Relaxed structures: Ge0.875Sn0.125/Si0.09375Ge0.90625 on Ge(001)

Each layer is strained to the substrate's lattice, and an alloy is one quasirandom cell.

A superlattice of the two layers (Ge85Si6Sn5), relaxed in r2SCAN:
96
Lattice="7.9903 0 0 0 7.9903 0 0 0 34.4045" pbc="T T T"
Ge 4.011 3.988 0.736
Ge 7.975 4.018 0.719
Ge 4.009 0.003 0.783
Ge 7.98 7.962 0.753
Ge 1.986 4.014 2.111
Ge 6.006 4.007 2.184
Ge 1.984 7.968 2.17
Ge 6.01 7.97 2.208
Ge 1.914 2.024 3.495
Ge 6.081 1.999 3.59
Ge 2.011 5.96 3.602
Ge 5.983 5.983 3.66
Ge 0.051 2.019 5.043
Ge 0.027 5.967 5.037
Sn 3.95 2.012 5.055
Ge 3.971 5.96 5.098
Ge 0.105 7.978 6.42
Ge 0.028 4.005 6.513
Ge 3.871 7.909 6.544
Ge 3.977 4.054 6.634
Sn 6.02 0.049 7.943
Ge 1.966 4.026 8.041
Ge 6.033 3.968 7.957
Ge 1.95 7.949 8.03
Ge 1.916 1.995 9.415
Ge 6.087 2.095 9.486
Ge 1.974 5.986 9.538
Sn 5.99 5.919 9.626
Ge 0.027 2.022 10.973
Sn 3.982 2.02 10.985
Ge 0.102 5.978 11.075
Ge 3.873 5.97 11.1
Ge 0.023 0.007 12.422
Ge 0.045 3.996 12.468
Ge 3.971 7.929 12.534
Ge 3.95 4.054 12.593
Ge 6.035 4.029 13.908
Ge 1.96 7.983 13.926
Ge 6.028 7.957 13.874
Ge 1.952 4.005 13.989
Ge 1.903 1.981 15.328
Ge 6.085 1.983 15.263
Ge 1.966 6.012 15.405
Ge 6.025 6.01 15.378
Sn 4.009 1.988 16.793
Ge 7.975 1.956 16.812
Ge 4.003 6.009 16.796
Ge 7.982 6.033 16.856
Ge 7.978 3.986 18.216
Si 0.012 0.008 18.254
Ge 4.01 4.083 18.286
Ge 3.978 7.907 18.323
Ge 1.982 4.013 19.645
Si 1.956 7.976 19.632
Ge 6.033 0.012 19.672
Ge 6.011 3.988 19.687
Ge 1.996 1.97 21.016
Si 5.994 1.996 21.05
Ge 1.965 6.025 21.05
Ge 6.022 5.998 21.087
Ge 4.017 1.991 22.432
Ge 7.969 1.995 22.434
Ge 0.007 5.997 22.508
Ge 3.988 6.001 22.454
Ge 4 0.005 23.873
Ge 7.989 0.017 23.887
Ge 0.002 3.98 23.883
Ge 3.995 3.991 23.869
Ge 2.002 0.009 25.291
Ge 5.992 0.004 25.298
Ge 1.998 3.987 25.297
Ge 5.996 3.992 25.304
Ge 1.998 1.995 26.715
Ge 5.997 1.989 26.724
Ge 1.996 5.996 26.71
Ge 6 6.001 26.72
Ge 0.009 1.966 28.145
Ge 3.991 1.993 28.123
Ge 3.996 5.997 28.13
Ge 0.005 6.023 28.153
Ge 0 3.989 29.537
Ge 4 3.987 29.532
Si 0.026 0.005 29.552
Ge 3.97 0.007 29.551
Si 1.974 0.003 30.913
Ge 6.02 0.031 30.924
Ge 2.002 3.99 30.943
Ge 5.992 3.962 30.959
Ge 1.992 1.96 32.328
Si 6 1.984 32.34
Ge 2.003 6.027 32.313
Ge 5.987 6.003 32.318
Ge 4.026 1.977 33.726
Ge 7.96 1.984 33.741
Ge 4.001 6.009 33.748
Ge 7.985 6.001 33.711
